Relaxed crystal structures

HfMn2Ga5 (I4/mmm), no spin, relaxed in r2SCAN:
{"group": "I4/mmm", "cell": {"a": 3.938, "c": 14.954}, "sites": [["Hf", "2a", 0, 0, 0], ["Mn", "4e", 0, 0, 0.2424], ["Ga", "2b", 0, 0, 0.5], ["Ga", "8g", 0, 0.5, 0.1464]]}

VMnGa5 (P4/mbm), relaxed in r2SCAN:
{"group": "P4/mbm", "cell": {"a": 8.892, "c": 5.485}, "sites": [["V", "4g", 0.1787, 0.6787, 0], ["Mn", "4h", 0.1793, 0.6793, 0.5], ["Ga", "4f", 0, 0.5, 0.2482], ["Ga", "16l", 0.0621, 0.2036, 0.2479]]}

TiMn2Ga5 (I4/mmm), relaxed in r2SCAN:
{"group": "I4/mmm", "cell": {"a": 3.869, "c": 15.512}, "sites": [["Ti", "2a", 0, 0, 0], ["Mn", "4e", 0, 0, 0.2428], ["Ga", "2b", 0, 0, 0.5], ["Ga", "8g", 0, 0.5, 0.1333]]}
